Relaxed structures from a DFT study of SiHMe3 adsorbed on bare AlN(10-10)

They can include metastable forms and reference structures, such as a clean host or a free molecule. Learned potentials proposed many of the starting structures, and made any amorphous part.

A slab (Al48C3H10N48Si), relaxed in r2SCAN+rVV10 with the first 48 atoms held:
110
Lattice="10.556 0 0 -4.6852 8.7729 0 0 0 30" pbc="T T F"
N 8.3 0.931 5.001
N 0.482 2.393 5
N 3.22 3.856 5
N 5.958 5.318 5
N -1.861 6.78 5
N 0.877 8.242 5
Al 1.306 0.851 5.201
Al 4.044 2.313 5.201
Al 6.782 3.775 5.202
Al -1.037 5.237 5.201
Al 1.701 6.699 5.201
Al 4.439 8.161 5.201
Al 6.656 0.716 5.763
N 3.024 0.928 5.84
Al -1.162 2.178 5.763
N 5.762 2.39 5.841
Al 1.576 3.64 5.763
N -2.057 3.853 5.841
Al 4.313 5.102 5.763
N 0.681 5.315 5.84
Al -3.505 6.564 5.763
N 3.419 6.777 5.84
Al -0.767 8.026 5.763
N -4.399 8.239 5.84
N 6.92 0.221 7.64
N -0.898 1.683 7.64
N 1.84 3.146 7.64
N 4.577 4.608 7.64
N -3.241 6.07 7.64
N -0.503 7.532 7.64
Al -0.009 0.019 7.68
Al 2.728 1.482 7.68
Al 5.466 2.944 7.681
Al -2.352 4.406 7.681
Al 0.386 5.868 7.68
Al 3.123 7.33 7.68
Al 5.277 0.003 8.512
N 1.644 0.218 8.535
Al 8.015 1.465 8.512
N 4.381 1.681 8.535
Al 0.197 2.927 8.512
N 7.119 3.143 8.536
Al 2.934 4.389 8.512
N -0.699 4.605 8.535
Al 5.673 5.851 8.512
N 2.038 6.067 8.535
Al -2.146 7.314 8.512
N 4.777 7.529 8.535
Al 1.37 0.732 10.346
N 8.289 0.947 10.32
Al 4.106 2.196 10.348
N 0.474 2.412 10.321
Al 6.842 3.662 10.345
N 3.214 3.876 10.324
Al -0.975 5.124 10.344
N 5.95 5.339 10.324
Al 1.761 6.583 10.347
N -1.871 6.797 10.32
Al 4.502 8.042 10.345
N 0.862 8.259 10.323
Al 6.634 0.749 11.17
N 3.012 0.953 11.22
Al -1.181 2.211 11.167
N 5.75 2.416 11.223
Al 1.56 3.676 11.172
N -2.069 3.875 11.216
Al 4.301 5.14 11.181
N 0.667 5.338 11.222
Al -3.518 6.601 11.191
N 3.404 6.799 11.219
Al -0.794 8.056 11.185
N -4.412 8.264 11.213
N 6.928 0.2 13.009
N -0.887 1.66 13.002
N 1.857 3.124 13.01
N 4.596 4.591 13.027
N -3.228 6.054 13.016
N -0.5 7.509 13.015
Al 2.741 1.44 13.096
Al 5.483 2.912 13.098
Al -2.334 4.379 13.081
Al 0.397 5.838 13.098
Al 3.142 7.3 13.091
Al -4.673 8.757 13.083
Al 5.208 0.119 13.64
Al 7.954 1.581 13.637
Al 0.138 3.038 13.634
Al 2.872 4.511 13.646
Al 5.618 5.974 13.684
Al -2.203 7.417 13.746
N 1.642 0.208 13.867
N 4.389 1.663 13.868
N 7.134 3.126 13.869
N -0.689 4.576 13.867
N 2.045 6.053 13.868
N 4.78 7.523 13.856
H -1.744 6.813 15.419
H 6.627 4.762 15.54
H 5.78 6.386 15.861
C 6.47 5.608 16.232
H -1.123 4.361 16.734
Si -2.455 6.392 16.7
H -3.245 8.68 17.002
H 5.984 5.185 17.116
C -1.283 5.169 17.451
C -2.698 7.976 17.634
H -0.315 5.627 17.663
H -1.743 8.433 17.899
H -1.683 4.754 18.379
H -3.266 7.814 18.553

A slab (Al48C3H10N48Si), relaxed in r2SCAN+rVV10 with the first 48 atoms held:
110
Lattice="10.556 0 0 -4.6852 8.7729 0 0 0 30" pbc="T T F"
N 8.3 0.931 5.001
N 0.482 2.393 5
N 3.22 3.856 5
N 5.958 5.318 5
N -1.861 6.78 5
N 0.877 8.242 5
Al 1.306 0.851 5.201
Al 4.044 2.313 5.201
Al 6.782 3.775 5.202
Al -1.037 5.237 5.201
Al 1.701 6.699 5.201
Al 4.439 8.161 5.201
Al 6.656 0.716 5.763
N 3.024 0.928 5.84
Al -1.162 2.178 5.763
N 5.762 2.39 5.841
Al 1.576 3.64 5.763
N -2.057 3.853 5.841
Al 4.313 5.102 5.763
N 0.681 5.315 5.84
Al -3.505 6.564 5.763
N 3.419 6.777 5.84
Al -0.767 8.026 5.763
N -4.399 8.239 5.84
N 6.92 0.221 7.64
N -0.898 1.683 7.64
N 1.84 3.146 7.64
N 4.577 4.608 7.64
N -3.241 6.07 7.64
N -0.503 7.532 7.64
Al -0.009 0.019 7.68
Al 2.728 1.482 7.68
Al 5.466 2.944 7.681
Al -2.352 4.406 7.681
Al 0.386 5.868 7.68
Al 3.123 7.33 7.68
Al 5.277 0.003 8.512
N 1.644 0.218 8.535
Al 8.015 1.465 8.512
N 4.381 1.681 8.535
Al 0.197 2.927 8.512
N 7.119 3.143 8.536
Al 2.934 4.389 8.512
N -0.699 4.605 8.535
Al 5.673 5.851 8.512
N 2.038 6.067 8.535
Al -2.146 7.314 8.512
N 4.777 7.529 8.535
Al 1.37 0.732 10.346
N 8.289 0.948 10.321
Al 4.106 2.199 10.347
N 0.475 2.412 10.32
Al 6.841 3.661 10.345
N 3.213 3.877 10.323
Al -0.977 5.125 10.345
N 5.949 5.336 10.32
Al 1.763 6.583 10.347
N -1.875 6.798 10.324
Al 4.501 8.043 10.345
N 0.863 8.258 10.324
Al 6.635 0.749 11.172
N 3.013 0.953 11.219
Al -1.18 2.212 11.167
N 5.75 2.415 11.222
Al 1.559 3.677 11.171
N -2.069 3.876 11.216
Al 4.303 5.141 11.185
N 0.666 5.339 11.222
Al 7.028 6.596 11.191
N 3.405 6.801 11.219
Al -0.792 8.057 11.181
N -4.413 8.264 11.213
N 6.927 0.195 13.009
N -0.885 1.662 13.002
N 1.853 3.127 13.01
N 4.594 4.593 13.015
N 7.321 6.051 13.016
N -0.5 7.507 13.027
Al 2.743 1.45 13.092
Al 5.484 2.918 13.099
Al 8.216 4.376 13.082
Al 0.402 5.836 13.098
Al 3.15 7.297 13.095
Al 5.878 8.755 13.083
Al 5.21 0.122 13.646
Al 7.955 1.575 13.634
Al 0.134 3.042 13.638
Al 2.876 4.511 13.64
Al 5.617 5.957 13.745
Al -2.218 7.427 13.683
N 1.646 0.212 13.857
N 4.389 1.667 13.868
N 7.137 3.119 13.868
N -0.693 4.583 13.869
N 2.048 6.052 13.868
N 4.785 7.525 13.865
H 5.859 5.251 15.421
H -1.773 5.902 15.551
H -2.642 7.513 15.87
C -2.387 6.506 16.242
H 7.511 3.35 16.745
Si 6.601 5.602 16.706
H 5.156 7.545 16.996
H -1.766 6.672 17.127
C 6.94 3.944 17.461
C 5.426 6.698 17.632
H 6.013 3.411 17.677
H 4.508 6.167 17.893
H 7.51 4.039 18.388
H 5.874 7.079 18.552

A slab (Al48C3H10N48Si), relaxed in r2SCAN+rVV10 with the first 48 atoms held:
110
Lattice="10.556 0 0 -4.6852 8.7729 0 0 0 30" pbc="T T F"
N 8.3 0.931 5.001
N 0.482 2.393 5
N 3.22 3.856 5
N 5.958 5.318 5
N -1.861 6.78 5
N 0.877 8.242 5
Al 1.306 0.851 5.201
Al 4.044 2.313 5.201
Al 6.782 3.775 5.202
Al -1.037 5.237 5.201
Al 1.701 6.699 5.201
Al 4.439 8.161 5.201
Al 6.656 0.716 5.763
N 3.024 0.928 5.84
Al -1.162 2.178 5.763
N 5.762 2.39 5.841
Al 1.576 3.64 5.763
N -2.057 3.853 5.841
Al 4.313 5.102 5.763
N 0.681 5.315 5.84
Al -3.505 6.564 5.763
N 3.419 6.777 5.84
Al -0.767 8.026 5.763
N -4.399 8.239 5.84
N 6.92 0.221 7.64
N -0.898 1.683 7.64
N 1.84 3.146 7.64
N 4.577 4.608 7.64
N -3.241 6.07 7.64
N -0.503 7.532 7.64
Al -0.009 0.019 7.68
Al 2.728 1.482 7.68
Al 5.466 2.944 7.681
Al -2.352 4.406 7.681
Al 0.386 5.868 7.68
Al 3.123 7.33 7.68
Al 5.277 0.003 8.512
N 1.644 0.218 8.535
Al 8.015 1.465 8.512
N 4.381 1.681 8.535
Al 0.197 2.927 8.512
N 7.119 3.143 8.536
Al 2.934 4.389 8.512
N -0.699 4.605 8.535
Al 5.673 5.851 8.512
N 2.038 6.067 8.535
Al -2.146 7.314 8.512
N 4.777 7.529 8.535
Al 1.368 0.732 10.346
N 8.286 0.947 10.324
Al 4.107 2.194 10.346
N 0.471 2.41 10.321
Al 6.844 3.661 10.347
N 3.213 3.874 10.32
Al -0.977 5.123 10.344
N 5.952 5.339 10.324
Al 1.761 6.587 10.345
N -1.869 6.798 10.32
Al 4.502 8.044 10.347
N 0.863 8.26 10.324
Al 6.631 0.746 11.181
N 3.01 0.952 11.213
Al 9.372 2.21 11.171
N 5.751 2.415 11.219
Al 1.558 3.674 11.167
N -2.068 3.877 11.222
Al 4.297 5.139 11.17
N 0.669 5.338 11.215
Al -3.514 6.603 11.185
N 3.404 6.801 11.222
Al -0.791 8.058 11.191
N -4.413 8.263 11.22
N 6.923 0.196 13.027
N 9.666 1.657 13.009
N 1.853 3.123 13.002
N 4.591 4.589 13.009
N -3.224 6.054 13.016
N -0.497 7.513 13.016
Al 2.745 1.443 13.083
Al 5.481 2.911 13.091
Al -2.334 4.379 13.098
Al 0.398 5.837 13.08
Al 3.14 7.298 13.098
Al -4.667 8.759 13.096
Al 7.948 1.584 13.646
Al 0.138 3.037 13.633
Al 2.873 4.504 13.637
Al 5.614 5.973 13.64
Al 5.205 0.116 13.685
Al -2.2 7.418 13.747
N 1.653 0.213 13.866
N 4.384 1.674 13.856
N 7.127 3.128 13.868
N -0.68 4.58 13.866
N 2.045 6.044 13.869
N 4.786 7.513 13.868
H -1.953 6.71 15.427
H 0.975 7.383 15.535
H 4.758 0.202 15.864
C 0.355 7.974 16.232
H -0.203 4.803 16.664
Si -1.183 7.024 16.705
H 2.029 0.158 17.108
H 0.982 8.152 17.111
C -0.787 5.355 17.404
H -1.695 4.785 17.609
C -2.354 8.065 17.7
H -3.254 7.506 17.964
H -0.213 5.44 18.329
H -1.888 8.416 18.623

A slab (Al48C3H10N48Si), relaxed in r2SCAN+rVV10 with the first 48 atoms held:
110
Lattice="10.556 0 0 -4.6852 8.7729 0 0 0 30" pbc="T T F"
N 8.3 0.931 5.001
N 0.482 2.393 5
N 3.22 3.856 5
N 5.958 5.318 5
N -1.861 6.78 5
N 0.877 8.242 5
Al 1.306 0.851 5.201
Al 4.044 2.313 5.201
Al 6.782 3.775 5.202
Al -1.037 5.237 5.201
Al 1.701 6.699 5.201
Al 4.439 8.161 5.201
Al 6.656 0.716 5.763
N 3.024 0.928 5.84
Al -1.162 2.178 5.763
N 5.762 2.39 5.841
Al 1.576 3.64 5.763
N -2.057 3.853 5.841
Al 4.313 5.102 5.763
N 0.681 5.315 5.84
Al -3.505 6.564 5.763
N 3.419 6.777 5.84
Al -0.767 8.026 5.763
N -4.399 8.239 5.84
N 6.92 0.221 7.64
N -0.898 1.683 7.64
N 1.84 3.146 7.64
N 4.577 4.608 7.64
N -3.241 6.07 7.64
N -0.503 7.532 7.64
Al -0.009 0.019 7.68
Al 2.728 1.482 7.68
Al 5.466 2.944 7.681
Al -2.352 4.406 7.681
Al 0.386 5.868 7.68
Al 3.123 7.33 7.68
Al 5.277 0.003 8.512
N 1.644 0.218 8.535
Al 8.015 1.465 8.512
N 4.381 1.681 8.535
Al 0.197 2.927 8.512
N 7.119 3.143 8.536
Al 2.934 4.389 8.512
N -0.699 4.605 8.535
Al 5.673 5.851 8.512
N 2.038 6.067 8.535
Al -2.146 7.314 8.512
N 4.777 7.529 8.535
Al 1.369 0.732 10.346
N 8.286 0.949 10.325
Al 4.106 2.195 10.347
N 0.471 2.41 10.32
Al 6.844 3.657 10.347
N 3.21 3.873 10.322
Al -0.975 5.124 10.347
N 5.95 5.336 10.321
Al 1.762 6.584 10.346
N -1.869 6.801 10.323
Al 4.499 8.047 10.347
N 0.868 8.259 10.319
Al 6.629 0.745 11.186
N 3.009 0.951 11.215
Al -1.182 2.212 11.171
N 5.75 2.415 11.216
Al 1.556 3.674 11.171
N -2.068 3.877 11.223
Al 4.296 5.138 11.171
N 0.668 5.338 11.22
Al -3.521 6.599 11.173
N 3.406 6.801 11.22
Al -0.778 8.064 11.186
N -4.413 8.262 11.222
N 6.922 0.199 13.017
N -0.885 1.661 13.012
N 1.848 3.118 13.006
N 4.596 4.586 13.008
N -3.23 6.048 13.015
N -0.487 7.516 13.011
Al 2.753 1.446 13.089
Al 5.48 2.903 13.09
Al -2.336 4.374 13.1
Al 0.404 5.842 13.097
Al 3.134 7.299 13.095
Al -4.676 8.76 13.098
Al 7.948 1.581 13.632
Al 0.133 3.049 13.644
Al 2.878 4.494 13.637
Al 5.606 5.974 13.645
Al -2.203 7.433 13.642
Al 5.218 0.109 13.755
N 1.654 0.201 13.866
N 4.383 1.676 13.859
N 7.127 3.123 13.868
N -0.69 4.592 13.871
N 2.056 6.034 13.863
N 4.781 7.516 13.872
H 0.85 8.13 15.342
H 3.508 7.94 16.426
H 6.483 1.947 16.544
H 4.763 1.809 16.844
Si 1.096 8.352 16.828
H 2.675 6.484 16.931
C 5.736 1.409 17.134
C 2.747 7.557 17.113
H -0.361 6.407 17.238
H -1.279 7.92 17.34
C -0.331 7.439 17.594
H 3.089 7.723 18.138
H 5.912 1.623 18.192
H -0.247 7.42 18.683

A slab (Al48C3H10N48Si), relaxed in r2SCAN+rVV10 with the first 48 atoms held:
110
Lattice="10.556 0 0 -4.6852 8.7729 0 0 0 30" pbc="T T F"
N 8.3 0.931 5.001
N 0.482 2.393 5
N 3.22 3.856 5
N 5.958 5.318 5
N -1.861 6.78 5
N 0.877 8.242 5
Al 1.306 0.851 5.201
Al 4.044 2.313 5.201
Al 6.782 3.775 5.202
Al -1.037 5.237 5.201
Al 1.701 6.699 5.201
Al 4.439 8.161 5.201
Al 6.656 0.716 5.763
N 3.024 0.928 5.84
Al -1.162 2.178 5.763
N 5.762 2.39 5.841
Al 1.576 3.64 5.763
N -2.057 3.853 5.841
Al 4.313 5.102 5.763
N 0.681 5.315 5.84
Al -3.505 6.564 5.763
N 3.419 6.777 5.84
Al -0.767 8.026 5.763
N -4.399 8.239 5.84
N 6.92 0.221 7.64
N -0.898 1.683 7.64
N 1.84 3.146 7.64
N 4.577 4.608 7.64
N -3.241 6.07 7.64
N -0.503 7.532 7.64
Al -0.009 0.019 7.68
Al 2.728 1.482 7.68
Al 5.466 2.944 7.681
Al -2.352 4.406 7.681
Al 0.386 5.868 7.68
Al 3.123 7.33 7.68
Al 5.277 0.003 8.512
N 1.644 0.218 8.535
Al 8.015 1.465 8.512
N 4.381 1.681 8.535
Al 0.197 2.927 8.512
N 7.119 3.143 8.536
Al 2.934 4.389 8.512
N -0.699 4.605 8.535
Al 5.673 5.851 8.512
N 2.038 6.067 8.535
Al -2.146 7.314 8.512
N 4.777 7.529 8.535
Al 1.367 0.736 10.343
N 8.295 0.961 10.329
Al 4.103 2.203 10.344
N 0.474 2.408 10.312
Al 6.85 3.659 10.345
N 3.199 3.876 10.328
Al -0.979 5.128 10.331
N 5.954 5.336 10.324
Al 1.76 6.578 10.344
N -1.871 6.799 10.319
Al 4.497 8.051 10.343
N 0.863 8.255 10.325
Al 6.639 0.749 11.171
N 3.012 0.961 11.21
Al -1.149 2.208 11.208
N 5.753 2.416 11.214
Al 1.543 3.647 11.208
N -2.046 3.881 11.226
Al 4.295 5.135 11.171
N 0.652 5.322 11.225
Al -3.521 6.612 11.184
N 3.402 6.799 11.213
Al -0.798 8.066 11.185
N 6.136 8.268 11.21
N 6.928 0.193 13.015
N -0.873 1.706 13.027
N 1.808 3.136 13.027
Al 8.191 4.352 13.037
N 4.597 4.585 13.014
Al 0.44 5.849 13.036
N -3.219 6.035 13.004
N -0.488 7.493 13.009
Al 0.012 0.009 13.085
Al 2.725 1.457 13.084
Al 5.486 2.908 13.088
Al 3.143 7.294 13.087
Al 5.201 0.124 13.633
Al 7.973 1.566 13.643
Al 2.876 4.48 13.642
Al 5.614 5.982 13.632
N 1.659 0.188 13.815
N 4.382 1.669 13.847
N 7.14 3.111 13.849
N 2.055 6.031 13.845
Al -2.198 7.406 13.758
N 4.786 7.522 13.846
Al 0.22 2.887 14.037
N -0.714 4.637 14.005
H -1.819 6.635 15.332
Si -1.05 5.278 15.586
C 0.509 2.347 15.917
H 1.547 2.015 16.028
H 1.013 6.586 16.029
H -0.089 1.455 16.142
H 7.354 4.152 16.079
C -2.304 4.408 16.642
C 0.354 5.94 16.607
H 0.314 3.065 16.716
H 8.66 3.475 17.036
H 0.975 5.134 17.001
H -2.56 5.051 17.488
H -0.066 6.49 17.454
